Relaxed structures: Fddd BaAu2P4(011) on P-3m1 ZrSe2(0001)

1 cell of BaAu2P4(011) on 6 of ZrSe2(0001), with [100] along [1-100]; the film is strained by +0.9% and −3.5% in the plane and +1.7% along its normal. The learned potential PET-MAD placed the film on the substrate, for up to three pairs of terminations. DFT then relaxed up to 6 Å on each side of the interface, with the rest of the substrate held and the rest of the film rigid, and the same atoms of each slab alone.

The interface (24 Au, 12 Ba, 48 P, 48 Se and 24 Zr atoms), relaxed in r2SCAN+rVV10:
156
Lattice="0 6.5747 0 -11.3877 0 0 0 0 61.44" pbc="T T F"
Se -9.488 1.095 6.621
Se -5.692 1.095 6.621
Se -1.897 1.095 6.621
Se -11.386 4.383 6.621
Se -7.59 4.383 6.621
Se -3.795 4.383 6.621
Zr -9.495 3.279 8.183
Zr -5.699 3.279 8.183
Zr -1.903 3.279 8.183
Zr -7.597 6.566 8.183
Zr -3.801 6.566 8.183
Zr -0.005 6.566 8.183
Se -7.593 2.193 9.741
Se -3.797 2.193 9.741
Se -0.002 2.193 9.741
Se -9.491 5.48 9.741
Se -5.695 5.48 9.741
Se -1.899 5.48 9.741
Se -9.49 1.096 12.759
Se -5.694 1.096 12.759
Se -1.898 1.096 12.759
Se -7.592 4.383 12.759
Se -3.796 4.383 12.759
Se 0 4.383 12.759
Zr -7.592 0 14.327
Zr -3.796 0 14.327
Zr 0 0 14.327
Zr -9.49 3.287 14.327
Zr -5.694 3.287 14.327
Zr -1.898 3.287 14.327
Se -7.592 2.192 15.894
Se -3.796 2.192 15.894
Se 0 2.192 15.894
Se -9.49 5.479 15.894
Se -5.694 5.479 15.894
Se -1.898 5.479 15.894
Se -9.49 1.096 18.952
Se -5.694 1.096 18.952
Se -1.898 1.096 18.952
Se -7.592 4.383 18.952
Se -3.796 4.383 18.952
Se 0 4.383 18.952
Zr -7.592 0 20.519
Zr -3.796 0 20.519
Zr 0 0 20.519
Zr -9.49 3.287 20.519
Zr -5.694 3.287 20.519
Zr -1.898 3.287 20.519
Se -7.592 2.192 22.087
Se -3.796 2.192 22.087
Se 0 2.192 22.087
Se -9.49 5.479 22.087
Se -5.694 5.479 22.087
Se -1.898 5.479 22.087
Se -9.493 1.093 25.092
Se -5.681 1.096 25.104
Se -1.921 1.1 25.097
Se -11.383 4.41 25.082
Se -7.595 4.411 25.09
Se -3.804 4.37 25.085
Zr -0.041 0.05 26.646
Zr -9.494 3.268 26.612
Zr -5.737 3.32 26.638
Zr -1.85 3.313 26.614
Zr -7.548 0.035 26.651
Zr -3.805 6.51 26.652
Se -7.599 2.214 28.208
Se -3.796 2.165 28.215
Se -9.505 5.512 28.218
Se -1.893 5.466 28.21
Se -11.383 2.224 28.29
Se -5.698 5.466 28.311
P -3.938 2.641 30.562
P -9.61 5.034 30.561
Au -8.2 3.189 30.819
Au -2.528 4.489 30.824
P -7.343 1.151 31.679
P -1.653 6.523 31.684
P -9.328 0.133 31.937
P -3.637 0.964 31.933
Ba -0.045 2.729 32.057
Ba -5.737 4.945 32.084
Au -3.265 2.891 33.355
Au -8.958 4.781 33.361
P -6.896 1.836 33.713
P -1.207 5.85 33.724
P -8.793 2.708 34.52
P -3.106 4.964 34.517
Au -1.102 1.353 34.881
Au -6.816 6.343 34.883
P -0.497 3.39 35.932
P -6.205 4.312 35.926
Ba -4.309 1.399 36.227
Ba -10.003 6.26 36.218
P -8.1 3.357 36.51
P -2.438 4.284 36.505
Au -7.501 1.361 37.598
Au -1.808 6.282 37.588
P -5.439 5.044 37.842
P -11.151 2.649 37.855
P -1.556 1.739 38.77
P -7.256 5.913 38.785
Au -5.203 3.017 39.032
Au -10.882 4.671 39.044
P -10.267 0.103 40.122
P -4.588 1.025 40.115
Ba -8.385 2.972 40.407
Ba -2.691 4.687 40.416
P -6.482 0.07 40.699
P -0.821 0.996 40.694
Au -0.19 2.995 41.777
Au -5.884 4.649 41.787
P -3.822 1.757 42.032
P -9.534 5.937 42.044
P -5.639 2.626 42.974
P -11.326 5.027 42.959
Au -9.265 1.384 43.233
Au -3.585 6.304 43.221
P -8.65 3.39 44.311
P -2.971 4.312 44.304
Ba -1.074 1.399 44.605
Ba -6.768 6.26 44.596
P -4.865 3.357 44.888
P -10.592 4.284 44.884
Au -4.266 1.361 45.976
Au -9.961 6.282 45.967
P -7.916 2.649 46.234
P -2.205 5.044 46.221
P -9.709 1.739 47.148
P -4.021 5.913 47.163
Au -1.968 3.017 47.41
Au -7.647 4.671 47.422
P -7.033 0.103 48.5
P -1.353 1.025 48.494
Ba -5.151 2.972 48.785
Ba -10.844 4.687 48.794
P -3.248 0.07 49.078
P -8.974 0.996 49.073
Au -8.353 3.031 50.155
Au -2.627 4.627 50.159
P -6.325 5.975 50.444
P -0.647 1.658 50.468
P -2.508 2.549 51.311
P -8.161 5.101 51.333
Au -6.147 1.475 51.573
Au -0.432 6.203 51.656
Ba -9.286 1.685 53.037
P -0.089 4.275 52.997
Ba -3.72 5.981 53.001
P -5.779 3.233 53.085
P -2.002 3.175 53.348
P -7.601 4.517 53.36
Au -1.145 1.111 54.164
Au -6.739 6.559 54.234
P -11.164 5.827 54.487
P -5.594 1.923 54.798

The strained slab of Fddd BaAu2P4(011) alone (24 Au, 12 Ba and 48 P atoms), relaxed in r2SCAN+rVV10:
84
Lattice="0 6.5747 0 -11.3877 0 0 0 0 38.4" pbc="T T F"
P -3.805 2.422 6.914
P -9.617 5.04 7.307
Au -8.171 3.221 7.534
Au -2.726 4.394 7.587
P -1.788 6.44 8.348
P -7.374 1.14 8.356
P -3.66 1.144 8.64
P -9.34 0.118 8.683
Ba -0.121 2.723 8.769
Ba -5.717 4.852 8.866
Au -3.244 2.899 10.144
Au -8.993 4.765 10.059
P -6.893 1.833 10.394
P -1.245 5.87 10.388
P -8.778 2.716 11.233
P -3.092 4.996 11.255
Au -1.084 1.355 11.575
Au -6.818 6.341 11.569
P -0.466 3.394 12.639
P -6.174 4.316 12.633
Ba -4.277 1.404 12.934
Ba -9.971 6.264 12.925
P -8.068 3.361 13.217
P -2.407 4.288 13.212
Au -7.47 1.366 14.305
Au -1.776 6.287 14.295
P -5.408 5.048 14.549
P -11.12 2.654 14.562
P -1.525 1.744 15.477
P -7.225 5.918 15.492
Au -5.171 3.022 15.739
Au -10.851 4.675 15.751
P -10.236 0.107 16.829
P -4.557 1.029 16.822
Ba -8.354 2.977 17.114
Ba -2.66 4.691 17.123
P -6.451 0.074 17.406
P -0.79 1.001 17.401
Au -0.159 2.999 18.484
Au -5.853 4.653 18.494
P -3.791 1.761 18.739
P -9.502 5.941 18.752
P -5.607 2.63 19.681
P -11.295 5.031 19.666
Au -9.234 1.388 19.94
Au -3.554 6.309 19.928
P -8.619 3.394 21.018
P -2.939 4.316 21.011
Ba -1.043 1.404 21.312
Ba -6.737 6.264 21.303
P -4.834 3.361 21.595
P -10.56 4.288 21.59
Au -4.235 1.366 22.683
Au -9.929 6.287 22.674
P -7.885 2.654 22.941
P -2.173 5.048 22.928
P -9.678 1.744 23.856
P -3.99 5.918 23.87
Au -1.937 3.022 24.117
Au -7.616 4.675 24.13
P -7.002 0.107 25.207
P -1.322 1.029 25.201
Ba -5.119 2.977 25.493
Ba -10.813 4.691 25.502
P -3.217 0.074 25.785
P -8.943 1.001 25.78
Au -8.322 3.036 26.862
Au -2.595 4.631 26.866
P -0.616 1.662 27.175
P -6.294 5.98 27.151
P -2.477 2.554 28.018
P -8.13 5.105 28.04
Au -6.116 1.48 28.28
Au -0.401 6.208 28.363
Ba -9.255 1.689 29.744
P -0.058 4.279 29.704
Ba -3.689 5.986 29.709
P -5.748 3.237 29.792
P -1.971 3.179 30.055
P -7.57 4.521 30.067
Au -1.114 1.116 30.871
Au -6.707 6.564 30.941
P -11.133 5.832 31.194
P -5.563 1.927 31.505
